Relaxed structures from a DFT study of Al on W's site at the 1/2⟨111⟩ screw dislocation in W (Im-3m)

They can include metastable forms and reference structures, such as a clean host or a free molecule. Learned potentials proposed many of the starting structures, and made any amorphous part.

The defect in the dipole's cell (AlW692), relaxed in PBEsol with the first 510 atoms held:
693
Lattice="27.0911 -24.573 1.3645 27.0911 24.573 -1.3645 0 0 8.1959" pbc="T T T"
W 27.739 21.22 -1.048
W 14.846 12.286 -0.56
W 38.057 12.286 -0.622
W 18.725 10.058 -0.394
W 34.188 10.056 -0.444
W 18.725 14.513 -0.394
W 34.188 14.516 -0.444
W 18.73 5.598 -0.292
W 22.596 7.825 -0.271
W 30.321 7.82 -0.297
W 26.46 10.053 -0.285
W 22.595 12.285 -0.315
W 30.324 12.285 -0.341
W 26.46 14.517 -0.285
W 22.596 16.746 -0.27
W 30.321 16.75 -0.297
W 30.312 3.35 -0.165
W 26.457 5.587 -0.202
W 26.457 18.983 -0.201
W 30.312 21.222 -0.164
W 18.73 1.13 -0.056
W 9.648 3.382 -0.082
W 22.593 3.359 -0.137
W 44.512 5.593 -0.102
W 26.447 1.117 -0.048
W 26.448 23.455 -0.047
W 40.648 3.377 0.072
W 9.663 7.834 0.073
W 18.719 -3.354 0.215
W 34.16 -3.37 0.227
W 14.889 -1.138 0.218
W 38.027 -1.144 0.23
W 40.638 7.83 0.151
W 47.11 -3.366 0.29
W 13.558 5.616 0.33
W 13.552 10.061 0.293
W 4.501 -1.111 0.377
W 43.255 -1.134 0.372
W 50.966 -1.122 0.412
W 36.764 5.599 0.416
W 36.767 10.057 0.356
W 36.767 14.515 0.355
W 14.84 -5.6 0.491
W 8.349 1.134 0.536
W 47.103 1.11 0.531
W 17.436 7.83 0.506
W 32.897 7.823 0.546
W 17.432 12.285 0.46
W 32.9 12.285 0.502
W 32.897 16.749 0.546
W 38.052 -10.062 0.614
W 38.046 -5.617 0.577
W 21.306 10.056 0.584
W 29.036 10.053 0.603
W 25.172 12.285 0.616
W 21.306 14.514 0.584
W 29.035 14.518 0.603
W 13.577 1.143 0.677
W 36.715 1.137 0.689
W 17.444 3.369 0.681
W 32.885 3.353 0.693
W 21.307 5.595 0.679
W 29.031 5.586 0.688
W 25.172 7.822 0.658
W 25.172 16.748 0.659
W 21.307 18.976 0.68
W 29.031 18.985 0.689
W 10.966 -7.831 0.756
W 41.941 -7.835 0.835
W 10.956 -3.378 0.835
W 25.167 3.355 0.781
W 43.236 3.365 0.773
W 25.166 21.217 0.783
W 21.302 1.125 0.865
W 29.02 1.113 0.852
W 8.365 5.604 0.854
W 43.219 7.826 0.924
W 7.092 -5.594 1.009
W 41.956 -3.383 0.989
W 17.446 -1.116 1.026
W 25.157 -1.118 0.955
W 32.874 -1.131 0.963
W 45.821 -5.601 1.074
W 39.346 1.143 1.141
W 12.257 3.415 1.137
W 39.347 5.603 1.138
W 12.257 7.837 1.137
W 39.348 10.059 1.138
W 49.684 -3.36 1.23
W 7.067 -1.116 1.246
W 17.422 -5.593 1.263
W 36.739 -3.383 1.285
W 45.821 -1.131 1.311
W 16.141 10.059 1.327
W 35.477 12.286 1.317
W 16.141 14.512 1.328
W 36.754 -7.834 1.438
W 13.556 -3.378 1.437
W 3.211 1.126 1.408
W 49.675 1.114 1.422
W 16.149 5.603 1.419
W 35.477 7.826 1.351
W 35.476 16.746 1.351
W 13.547 -12.287 1.528
W 13.547 -7.831 1.515
W 35.459 3.365 1.501
W 20.017 7.828 1.501
W 23.884 10.054 1.53
W 31.611 10.053 1.461
W 20.015 12.285 1.454
W 27.748 12.285 1.518
W 23.884 14.516 1.531
W 31.611 14.518 1.461
W 20.017 16.743 1.502
W 10.935 1.141 1.594
W 41.98 1.137 1.584
W 7.069 3.37 1.591
W 45.81 3.354 1.582
W 23.882 5.591 1.617
W 31.605 5.588 1.551
W 27.747 7.82 1.56
W 27.747 16.75 1.561
W 23.882 18.98 1.618
W 31.605 18.983 1.552
W 40.643 -10.062 1.658
W 40.648 -5.617 1.696
W 16.163 1.133 1.737
W 31.592 1.111 1.744
W 20.019 3.365 1.655
W 27.739 3.351 1.683
W 27.739 21.22 1.684
W 9.673 -5.6 1.781
W 23.876 1.121 1.778
W 27.728 -23.452 1.859
W 44.527 -7.831 1.871
W 20.012 -1.111 1.896
W 27.729 -1.121 1.861
W 35.441 -1.134 1.903
W 10.956 5.617 1.943
W 41.931 5.599 1.859
W 41.928 10.058 1.919
W 44.535 -3.37 2.048
W 40.669 -1.142 2.046
W 5.793 -3.355 2.058
W 16.145 -3.365 2.138
W 9.624 -1.138 2.056
W 38.057 7.83 2.124
W 38.057 12.286 2.11
W 35.455 -5.603 2.22
W 1.929 -1.114 2.218
W 48.393 -1.127 2.232
W 38.048 3.378 2.202
W 14.85 7.834 2.201
W 14.846 12.286 2.172
W 16.128 -7.826 2.288
W 5.783 1.13 2.329
W 52.247 1.117 2.321
W 18.725 10.058 2.338
W 34.188 10.056 2.288
W 18.725 14.513 2.338
W 34.188 14.516 2.288
W 44.537 1.116 2.394
W 14.865 3.382 2.354
W 18.73 5.598 2.44
W 34.182 5.592 2.377
W 30.321 7.82 2.435
W 26.46 10.053 2.447
W 22.595 12.285 2.417
W 30.324 12.285 2.391
W 26.46 14.517 2.447
W 30.321 16.75 2.435
W 39.348 -12.287 2.501
W 12.256 -10.059 2.502
W 39.347 -7.838 2.502
W 12.257 -5.603 2.502
W 39.347 -3.416 2.502
W 12.258 -1.144 2.499
W 26.457 5.587 2.53
W 22.596 7.825 2.461
W 22.596 16.746 2.462
W 26.457 18.983 2.531
W 34.158 1.115 2.613
W 9.648 3.382 2.65
W 22.593 3.359 2.595
W 30.312 3.35 2.567
W 44.512 5.593 2.63
W 30.312 21.222 2.568
W 18.73 1.13 2.676
W 26.447 1.117 2.684
W 26.448 23.455 2.685
W 43.239 -5.604 2.786
W 22.584 -1.114 2.787
W 30.302 -1.126 2.774
W 40.648 3.377 2.804
W 9.663 7.834 2.805
W 8.368 -3.366 2.867
W 18.719 -3.354 2.947
W 40.638 7.83 2.883
W 34.16 -3.37 2.959
W 47.11 -3.366 3.022
W 14.889 -1.138 2.95
W 38.027 -1.144 2.962
W 13.552 10.061 3.025
W 4.501 -1.111 3.109
W 43.255 -1.134 3.104
W 50.966 -1.122 3.144
W 13.558 5.616 3.062
W 36.764 5.599 3.148
W 36.767 10.057 3.088
W 36.767 14.515 3.087
W 14.84 -5.6 3.223
W 17.436 7.83 3.238
W 17.432 12.285 3.192
W 32.9 12.285 3.234
W 38.052 -14.512 3.345
W 14.837 -10.058 3.283
W 38.052 -10.062 3.346
W 38.046 -5.617 3.309
W 8.349 1.134 3.268
W 47.103 1.11 3.263
W 32.897 7.823 3.278
W 21.306 10.056 3.316
W 29.036 10.053 3.335
W 25.172 12.285 3.348
W 21.306 14.514 3.316
W 29.035 14.518 3.335
W 32.897 16.749 3.278
W 13.577 1.143 3.409
W 36.715 1.138 3.421
W 17.444 3.369 3.413
W 32.885 3.353 3.425
W 21.307 5.595 3.411
W 29.031 5.586 3.42
W 25.172 7.822 3.39
W 25.172 16.748 3.391
W 21.307 18.976 3.412
W 29.031 18.985 3.421
W 10.966 -7.831 3.488
W 25.167 3.355 3.513
W 43.236 3.365 3.505
W 25.166 21.217 3.515
W 41.941 -7.835 3.567
W 10.956 -3.378 3.567
W 21.302 1.125 3.597
W 29.02 1.113 3.584
W 8.365 5.604 3.586
W 7.092 -5.594 3.741
W 41.956 -3.383 3.721
W 25.157 -1.118 3.687
W 32.874 -1.131 3.695
W 43.219 7.826 3.656
W 45.821 -5.601 3.806
W 17.446 -1.116 3.758
W 39.346 1.143 3.873
W 12.257 3.415 3.869
W 39.347 5.603 3.87
W 12.257 7.837 3.869
W 39.348 10.059 3.87
W 17.422 -5.593 3.995
W 36.739 -3.383 4.017
W 49.684 -3.36 3.962
W 7.067 -1.116 3.978
W 45.821 -1.131 4.042
W 35.477 12.286 4.049
W 3.211 1.126 4.14
W 35.477 7.826 4.083
W 16.141 10.059 4.059
W 16.141 14.512 4.06
W 35.476 16.746 4.083
W 13.547 -7.831 4.247
W 36.754 -7.834 4.17
W 13.556 -3.378 4.169
W 49.675 1.114 4.154
W 35.459 3.365 4.233
W 16.149 5.603 4.151
W 20.017 7.828 4.233
W 31.611 10.053 4.193
W 20.015 12.285 4.186
W 31.611 14.518 4.193
W 20.017 16.743 4.234
W 13.547 -12.287 4.26
W 10.935 1.141 4.326
W 41.98 1.137 4.316
W 7.069 3.37 4.323
W 45.811 3.354 4.314
W 23.882 5.591 4.349
W 31.605 5.588 4.283
W 27.747 7.82 4.292
W 23.884 10.054 4.262
W 27.748 12.285 4.25
W 23.884 14.516 4.263
W 27.747 16.75 4.293
W 31.605 18.983 4.283
W 40.643 -10.062 4.39
W 40.648 -5.617 4.428
W 20.019 3.365 4.387
W 27.739 3.351 4.415
W 23.882 18.98 4.35
W 27.739 21.22 4.416
W 9.673 -5.6 4.513
W 16.163 1.133 4.469
W 23.876 1.121 4.51
W 31.592 1.111 4.475
W 27.728 -23.452 4.591
W 44.527 -7.831 4.603
W 20.012 -1.111 4.628
W 27.729 -1.121 4.593
W 35.441 -1.134 4.635
W 41.931 5.599 4.591
W 10.956 5.617 4.675
W 41.928 10.058 4.651
W 5.793 -3.355 4.79
W 44.535 -3.37 4.78
W 9.624 -1.138 4.788
W 40.669 -1.142 4.778
W 38.057 12.286 4.842
W 16.145 -3.365 4.87
W 38.048 3.378 4.934
W 14.85 7.834 4.933
W 38.057 7.83 4.856
W 14.846 12.286 4.904
W 16.128 -7.827 5.02
W 35.455 -5.603 4.952
W 1.929 -1.114 4.95
W 48.393 -1.127 4.964
W 34.188 10.056 5.02
W 34.188 14.516 5.02
W 5.783 1.13 5.061
W 44.537 1.116 5.126
W 52.247 1.117 5.053
W 14.865 3.382 5.086
W 34.182 5.592 5.109
W 18.725 10.058 5.07
W 22.595 12.285 5.149
W 30.324 12.285 5.123
W 18.725 14.513 5.07
W 39.348 -12.287 5.233
W 12.256 -10.059 5.234
W 39.347 -7.838 5.234
W 12.257 -5.603 5.234
W 39.347 -3.416 5.234
W 12.258 -1.144 5.231
W 18.73 5.598 5.172
W 22.596 7.825 5.193
W 30.321 7.82 5.167
W 26.46 10.053 5.179
W 26.46 14.517 5.179
W 22.596 16.746 5.194
W 30.321 16.75 5.167
W 34.158 1.115 5.345
W 22.593 3.359 5.327
W 30.312 3.35 5.299
W 26.457 5.587 5.262
W 26.457 18.983 5.263
W 30.312 21.222 5.3
W 18.73 1.13 5.408
W 26.447 1.117 5.416
W 9.648 3.382 5.382
W 44.512 5.593 5.362
W 26.448 23.455 5.417
W 43.239 -5.604 5.518
W 22.584 -1.114 5.519
W 30.302 -1.126 5.506
W 40.648 3.377 5.536
W 9.663 7.834 5.537
W 8.368 -3.366 5.599
W 40.638 7.83 5.615
W 18.719 -3.354 5.679
W 34.16 -3.37 5.691
W 14.889 -1.138 5.682
W 38.027 -1.144 5.694
W 47.11 -3.366 5.754
W 4.501 -1.111 5.841
W 43.255 -1.134 5.836
W 13.558 5.616 5.794
W 13.552 10.061 5.757
W 36.767 10.057 5.819
W 36.767 14.515 5.819
W 50.966 -1.122 5.876
W 36.764 5.599 5.88
W 17.432 12.285 5.924
W 14.837 -10.058 6.015
W 14.84 -5.6 5.955
W 38.046 -5.617 6.041
W 8.349 1.134 6
W 47.103 1.11 5.995
W 17.436 7.83 5.97
W 32.897 7.823 6.01
W 21.306 10.056 6.048
W 32.9 12.285 5.966
W 21.306 14.514 6.048
W 32.897 16.749 6.01
W 38.052 -14.512 6.077
W 38.052 -10.062 6.078
W 13.577 1.143 6.141
W 17.444 3.369 6.145
W 21.307 5.595 6.143
W 25.172 7.822 6.122
W 29.036 10.053 6.067
W 25.172 12.285 6.08
W 29.035 14.518 6.067
W 25.172 16.748 6.123
W 21.307 18.976 6.144
W 10.966 -7.831 6.22
W 36.715 1.138 6.153
W 25.167 3.355 6.245
W 32.885 3.353 6.157
W 43.236 3.365 6.237
W 29.031 5.586 6.152
W 29.031 18.985 6.153
W 25.166 21.217 6.247
W 41.941 -7.835 6.299
W 10.956 -3.378 6.299
W 21.302 1.125 6.329
W 29.02 1.113 6.316
W 8.365 5.604 6.318
W 25.157 -1.118 6.419
W 32.874 -1.131 6.427
W 43.219 7.826 6.388
W 7.092 -5.594 6.473
W 45.821 -5.601 6.538
W 41.956 -3.383 6.453
W 17.446 -1.116 6.49
W 39.346 1.143 6.604
W 12.257 3.415 6.601
W 39.347 5.603 6.602
W 12.257 7.837 6.601
W 39.348 10.059 6.602
W 17.422 -5.593 6.727
W 36.739 -3.383 6.749
W 49.684 -3.36 6.693
W 7.067 -1.116 6.71
W 45.821 -1.131 6.774
W 35.477 7.826 6.815
W 16.141 10.059 6.791
W 35.477 12.286 6.781
W 16.141 14.512 6.792
W 35.476 16.746 6.815
W 36.754 -7.834 6.902
W 13.556 -3.378 6.901
W 3.211 1.126 6.872
W 49.675 1.114 6.886
W 16.149 5.603 6.883
W 31.611 10.053 6.925
W 20.015 12.285 6.918
W 31.611 14.518 6.926
W 13.547 -12.287 6.992
W 13.547 -7.831 6.979
W 41.98 1.137 7.048
W 35.459 3.365 6.965
W 45.81 3.354 7.046
W 31.605 5.588 7.015
W 20.017 7.828 6.965
W 27.747 7.82 7.024
W 23.884 10.054 6.994
W 27.748 12.285 6.982
W 23.884 14.516 6.995
W 20.017 16.743 6.966
W 27.747 16.75 7.025
W 31.605 18.983 7.016
W 40.643 -10.062 7.122
W 10.935 1.141 7.058
W 7.069 3.37 7.055
W 20.019 3.365 7.119
W 27.739 3.351 7.147
W 23.882 5.591 7.081
W 23.882 18.98 7.082
W 9.673 -5.6 7.245
W 40.648 -5.617 7.16
W 16.163 1.133 7.201
W 23.876 1.121 7.242
W 31.592 1.111 7.208
W 27.728 -23.452 7.323
W 44.527 -7.831 7.335
W 27.729 -1.121 7.325
W 41.931 5.599 7.323
W 20.012 -1.111 7.36
W 35.441 -1.134 7.367
W 10.956 5.617 7.407
W 41.928 10.058 7.383
W 5.793 -3.355 7.522
W 44.535 -3.37 7.512
W 9.624 -1.138 7.52
W 40.669 -1.142 7.51
W 16.145 -3.365 7.602
W 38.057 7.83 7.588
W 35.455 -5.603 7.684
W 1.929 -1.114 7.682
W 48.393 -1.127 7.696
W 38.048 3.378 7.666
W 14.85 7.834 7.665
W 16.128 -7.827 7.752
W 5.783 1.13 7.793
W 52.247 1.117 7.785
W 14.865 3.382 7.819
W 34.182 5.592 7.841
W 44.537 1.116 7.858
W 39.348 -12.287 7.966
W 12.256 -10.059 7.966
W 39.347 -7.838 7.966
W 12.257 -5.603 7.966
W 39.347 -3.416 7.966
W 12.258 -1.144 7.963
W 34.158 1.115 8.077
W 43.239 -5.604 8.25
W 30.302 -1.126 8.238
W 8.368 -3.366 8.331
W 22.584 -1.114 8.251
W 14.837 -10.058 8.748
W 38.052 -14.512 8.809
W 4.495 3.365 0.618
W 47.091 5.59 0.723
W 29.011 -3.359 1.044
W 25.147 -18.982 1.107
W 25.147 -5.59 1.108
W 21.293 -3.352 1.072
W 32.874 -18.973 1.198
W 21.285 -16.75 1.203
W 29.007 -16.744 1.178
W 25.157 -14.493 1.208
W 21.283 -12.286 1.248
W 28.979 -12.286 1.24
W 25.157 -10.079 1.208
W 21.284 -7.822 1.204
W 29.007 -7.828 1.179
W 32.874 -5.599 1.199
W 32.877 -14.513 1.3
W 32.877 -10.06 1.3
W 17.416 -14.516 1.351
W 17.416 -10.056 1.35
W 36.757 -12.287 1.468
W 23.865 -21.22 1.955
W 27.721 -18.978 2.021
W 27.722 -5.594 2.022
W 23.865 -3.353 1.956
W 31.585 -3.365 1.984
W 23.858 -16.751 2.074
W 31.584 -16.743 2.137
W 27.729 -14.535 2.098
W 23.836 -12.286 2.112
W 27.729 -10.036 2.098
W 23.858 -7.821 2.075
W 31.584 -7.83 2.138
W 20 -5.589 2.088
W 19.996 -14.517 2.177
W 31.59 -12.286 2.182
W 19.996 -10.055 2.178
W 35.463 -14.513 2.311
W 16.126 -12.286 2.322
W 35.463 -10.061 2.312
W 48.383 3.35 2.438
W 26.437 -21.217 2.856
W 26.438 -3.356 2.858
W 22.574 -18.983 2.952
W 30.295 -18.974 2.958
W 26.432 -16.75 2.98
W 22.568 -14.519 3.036
Al 26.437 -12.286 3.023
W 22.568 -10.053 3.036
W 26.432 -7.822 2.98
W 22.575 -5.59 2.953
W 30.295 -5.598 2.959
W 18.708 -16.749 3.093
W 34.167 -16.742 3.133
W 30.298 -14.515 3.055
W 18.708 -12.286 3.135
W 30.298 -10.057 3.055
W 18.708 -7.824 3.093
W 34.167 -7.831 3.133
W 34.169 -12.286 3.18
W 4.493 3.366 3.349
W 47.09 5.589 3.455
W 29.011 -21.213 3.774
W 25.147 -18.981 3.84
W 25.147 -5.591 3.841
W 21.292 -3.35 3.803
W 29.011 -3.36 3.776
W 32.873 -18.972 3.93
W 21.285 -16.75 3.935
W 29.009 -16.747 3.913
W 25.134 -14.535 3.932
W 25.134 -10.037 3.932
W 21.285 -7.823 3.936
W 29.009 -7.826 3.914
W 32.873 -5.6 3.931
W 32.876 -14.513 4.033
W 21.28 -12.286 3.984
W 29.03 -12.286 3.965
W 32.877 -10.06 4.033
W 17.417 -14.516 4.082
W 17.417 -10.057 4.082
W 36.76 -12.287 4.199
W 23.865 -21.221 4.687
W 23.865 -3.352 4.688
W 31.584 -3.366 4.716
W 27.721 -18.979 4.754
W 23.859 -16.748 4.809
W 27.705 -14.492 4.824
W 23.884 -12.286 4.835
W 27.705 -10.08 4.824
W 23.859 -7.824 4.81
W 19.999 -5.588 4.82
W 27.722 -5.593 4.755
W 31.585 -16.743 4.87
W 19.994 -14.518 4.91
W 31.586 -12.286 4.916
W 19.995 -10.055 4.91
W 31.585 -7.829 4.87
W 35.464 -14.513 5.043
W 35.464 -10.06 5.044
W 16.128 -12.286 5.053
W 48.384 3.352 5.17
W 26.437 -21.216 5.588
W 26.437 -3.357 5.59
W 22.573 -18.986 5.683
W 30.296 -18.976 5.691
W 26.435 -16.749 5.714
W 26.435 -7.822 5.714
W 22.573 -5.586 5.684
W 30.296 -5.596 5.692
W 18.709 -16.749 5.825
W 22.567 -14.517 5.77
W 30.297 -14.517 5.789
W 26.432 -12.286 5.78
W 22.567 -10.055 5.77
W 30.298 -10.054 5.79
W 18.709 -7.824 5.825
W 34.167 -16.741 5.865
W 18.705 -12.286 5.869
W 34.172 -12.286 5.912
W 34.167 -7.832 5.866
W 4.494 3.366 6.082
W 47.089 5.589 6.188
W 29.011 -21.214 6.506
W 21.292 -3.352 6.536
W 29.011 -3.359 6.507
W 25.146 -18.981 6.57
W 29.004 -16.739 6.638
W 29.004 -7.833 6.639
W 25.146 -5.591 6.571
W 32.875 -18.973 6.661
W 21.286 -16.751 6.666
W 25.141 -14.52 6.656
W 21.289 -12.286 6.709
W 29.013 -12.286 6.688
W 25.141 -10.051 6.656
W 21.286 -7.822 6.666
W 32.874 -5.599 6.663
W 17.416 -14.517 6.814
W 32.877 -14.511 6.763
W 17.416 -10.056 6.814
W 32.877 -10.061 6.763
W 36.758 -12.287 6.931
W 23.866 -21.221 7.419
W 23.866 -3.351 7.42
W 31.585 -3.366 7.448
W 27.723 -18.977 7.487
W 23.862 -16.743 7.544
W 23.862 -7.829 7.545
W 27.723 -5.595 7.488
W 31.583 -16.743 7.603
W 19.995 -14.516 7.643
W 27.721 -14.52 7.571
W 23.851 -12.286 7.584
W 19.995 -10.056 7.643
W 27.721 -10.051 7.571
W 31.584 -7.829 7.604
W 19.998 -5.589 7.553
W 31.58 -12.286 7.652
W 35.464 -14.513 7.776
W 16.128 -12.286 7.786
W 35.464 -10.06 7.776
W 48.383 3.352 7.903
W 26.438 -21.215 8.32
W 26.438 -3.357 8.321
W 22.573 -18.985 8.414
W 30.297 -18.977 8.422
W 26.43 -16.75 8.441
W 26.43 -7.822 8.441
W 22.573 -5.587 8.415
W 30.297 -5.596 8.423
W 22.569 -14.521 8.497
W 30.299 -14.513 8.517
W 26.431 -12.286 8.461
W 22.569 -10.051 8.497
W 30.299 -10.059 8.517
W 18.708 -16.749 8.557
W 34.167 -16.742 8.596
W 18.704 -12.286 8.6
W 34.171 -12.286 8.642
W 18.708 -7.825 8.557
W 34.167 -7.831 8.597
W 29.011 -21.213 9.238

The defect in the perfect supercell (AlW215), relaxed in PBEsol with the first 36 atoms held:
216
Lattice="20.6059 0 -0.9107 11.5908 20.0759 0 0 0 8.1959" pbc="T T T"
W 7.727 8.923 0
W 11.591 11.153 0
W 23.182 13.384 0
W 19.318 15.615 0
W 10.303 8.923 0.911
W 6.439 11.153 0.911
W 18.03 13.384 0.911
W 21.894 15.615 0.911
W 9.015 6.692 1.821
W 9.015 11.153 1.821
W 20.606 13.384 1.821
W 20.606 17.845 1.821
W 7.727 8.923 2.732
W 11.591 11.153 2.732
W 23.182 13.384 2.732
W 19.318 15.615 2.732
W 10.303 8.923 3.643
W 6.439 11.153 3.643
W 18.03 13.384 3.643
W 21.894 15.615 3.643
W 9.015 6.692 4.553
W 9.015 11.153 4.553
W 20.606 13.384 4.553
W 20.606 17.845 4.553
W 7.727 8.923 5.464
W 11.591 11.153 5.464
W 23.182 13.384 5.464
W 19.318 15.615 5.464
W 10.303 8.923 6.375
W 6.439 11.153 6.375
W 18.03 13.384 6.375
W 21.894 15.615 6.375
W 9.015 6.692 7.285
W 9.015 11.153 7.285
W 20.606 13.384 7.285
W 20.606 17.845 7.285
W 7.726 0 0
W 15.453 0.001 0.001
W 3.865 2.231 -0.004
W 11.595 2.231 -0.002
Al 19.318 2.231 0
W 7.726 4.461 0
W 15.454 4.462 0.001
W 3.861 6.691 0
W 11.591 6.692 0
W 19.318 6.691 -0.001
W 15.456 8.92 0.001
W 23.18 8.921 -0.002
W 19.318 11.152 0
W 7.727 13.385 0
W 15.455 13.383 0
W 11.59 15.617 0.001
W 27.047 15.617 0.002
W 15.452 17.847 0
W 23.182 17.847 0
W 2.576 0 0.91
W 10.303 0.001 0.91
W 6.435 2.23 0.912
W 14.165 2.231 0.915
W 2.577 4.461 0.91
W 10.304 4.461 0.91
W 18.02 4.481 0.92
W 6.439 6.691 0.911
W 14.169 6.691 0.91
W 21.894 6.692 0.912
W 18.031 8.921 0.91
W 14.166 11.155 0.911
W 21.894 11.153 0.91
W 10.303 13.385 0.911
W 25.758 13.384 0.91
W 14.164 15.617 0.91
W 29.62 15.618 0.911
W 10.303 17.847 0.911
W 18.029 17.846 0.91
W 25.76 17.847 0.911
W 29.61 20.06 0.922
W 5.149 0.002 1.822
W 12.88 0.002 1.822
W 20.591 0.026 1.804
W 1.307 2.232 1.83
W 9.017 2.231 1.82
W 16.77 2.232 1.805
W 20.593 4.437 1.804
W 5.149 4.46 1.821
W 12.88 4.46 1.822
W 16.744 6.689 1.821
W 5.151 8.922 1.821
W 12.879 8.924 1.822
W 20.606 8.921 1.82
W 16.742 11.152 1.822
W 24.47 11.154 1.821
W 12.878 13.384 1.822
W 16.741 15.615 1.821
W 24.469 15.615 1.822
W 12.878 17.845 1.825
W 28.333 17.848 1.822
W 7.728 0 2.732
W 15.452 0.002 2.735
W 3.859 2.231 2.731
W 11.591 2.231 2.732
W 7.728 4.46 2.732
W 15.453 4.46 2.735
W 23.181 4.464 2.733
W 3.862 6.691 2.731
W 11.592 6.692 2.732
W 19.32 6.693 2.733
W 15.454 8.923 2.733
W 23.181 8.922 2.731
W 19.318 11.152 2.732
W 7.727 13.384 2.732
W 15.454 13.386 2.732
W 11.59 15.618 2.733
W 27.045 15.614 2.734
W 15.453 17.846 2.732
W 23.183 17.846 2.732
W 19.316 2.231 2.757
W 10.303 0 3.642
W 6.441 2.23 3.643
W 14.175 2.231 3.641
W 10.303 4.462 3.642
W 18.029 4.464 3.643
W 6.438 6.69 3.643
W 14.17 6.692 3.641
W 21.891 6.685 3.638
W 18.03 8.919 3.641
W 14.167 11.153 3.643
W 21.894 11.154 3.642
W 10.302 13.386 3.643
W 25.758 13.385 3.642
W 14.165 15.615 3.642
W 29.619 15.618 3.641
W 10.304 17.846 3.646
W 18.029 17.847 3.643
W 25.76 17.846 3.641
W 14.165 20.074 3.644
W 29.618 20.074 3.645
W 5.149 0.003 4.552
W 12.881 0.003 4.555
W 1.291 2.231 4.553
W 9.015 2.231 4.553
W 16.738 2.232 4.553
W 5.149 4.458 4.551
W 12.881 4.458 4.555
W 20.609 4.465 4.551
W 16.747 6.684 4.556
W 24.467 6.691 4.555
W 5.152 8.922 4.552
W 12.878 8.923 4.554
W 20.607 8.92 4.555
W 16.743 11.154 4.554
W 24.469 11.152 4.554
W 12.878 13.383 4.553
W 16.743 15.615 4.553
W 24.469 15.615 4.554
W 12.873 17.854 4.551
W 28.336 17.853 4.558
W 19.32 2.232 5.439
W 7.727 -0.001 5.465
W 3.855 2.231 5.465
W 11.589 2.231 5.464
W 7.727 4.462 5.464
W 15.455 4.464 5.462
W 11.592 6.691 5.464
W 19.317 6.692 5.46
W 15.455 8.923 5.465
W 23.182 8.923 5.462
W 19.319 11.151 5.463
W 7.727 13.383 5.465
W 15.454 13.384 5.463
W 11.591 15.618 5.466
W 27.046 15.616 5.465
W 15.451 17.846 5.466
W 23.183 17.847 5.464
W 30.906 17.845 5.463
W 11.592 20.074 5.464
W 27.046 20.074 5.463
W 2.577 0.002 6.372
W 10.302 0.001 6.374
W 18.043 0.025 6.392
W 6.439 2.23 6.374
W 14.171 2.231 6.376
W 21.866 2.231 6.391
W 18.045 4.437 6.392
W 2.578 4.46 6.371
W 10.302 4.461 6.374
W 6.438 6.691 6.374
W 14.168 6.691 6.374
W 21.893 6.69 6.375
W 18.03 8.92 6.374
W 14.167 11.152 6.375
W 21.894 11.153 6.374
W 10.303 13.386 6.375
W 25.757 13.384 6.375
W 14.167 15.615 6.373
W 18.029 17.846 6.374
W 25.759 17.847 6.375
W 5.149 0.001 7.284
W 12.881 0.001 7.285
W 9.012 2.231 7.286
W 16.722 2.231 7.277
W 5.15 4.46 7.285
W 12.881 4.46 7.285
W 20.617 4.479 7.274
W 16.742 6.693 7.282
W 5.152 8.922 7.285
W 12.88 8.923 7.286
W 20.607 8.92 7.285
W 16.742 11.153 7.285
W 24.469 11.153 7.286
W 12.879 13.385 7.285
W 9.015 15.617 7.286
W 16.742 15.614 7.285
W 24.47 15.615 7.286
W 12.877 17.849 7.286
W 28.333 17.846 7.284
W 11.6 20.058 8.187
